Relaxed structures from a DFT study of gaseous Ti(OH)3; name: trihydroxotitanium

They can include metastable forms and fragments. An ion may have rearranged or come apart. Learned potentials proposed many of the starting structures.

The neutral form of Ti(OH)3 (3 H, 3 O and 1 Ti atoms, doublet), relaxed in ωB97X-D3(BJ):
7
pbc="F F F"
Ti -0.001 0 0.001
O 1.699 -0.215 -0.585
H 2.514 -0.704 -0.665
O -0.911 1.512 -0.406
H -0.989 2.37 -0.815
O -0.79 -1.295 0.992
H -1.521 -1.667 1.478

The cation of Ti(OH)3 (3 H, 3 O and 1 Ti atoms, charge +1, singlet), relaxed in ωB97X-D3(BJ):
7
pbc="F F F"
Ti -0.133 -0.146 -0.337
O 1.571 -0.267 -0.606
H 2.441 -0.651 -0.441
O -0.826 1.438 -0.395
H -0.773 2.397 -0.488
O -0.829 -1.263 0.785
H -1.451 -1.507 1.482

The anion of Ti(OH)3 (3 H, 3 O and 1 Ti atoms, charge -1, singlet), relaxed in ωB97X-D3(BJ):
7
pbc="F F F"
Ti -0.086 -0.104 -0.219
O 1.629 -0.532 -0.886
H 2.314 -0.286 -0.252
O -0.942 1.479 -0.795
H -0.799 2.192 -0.16
O -1.09 -1.431 0.678
H -1.026 -1.317 1.634
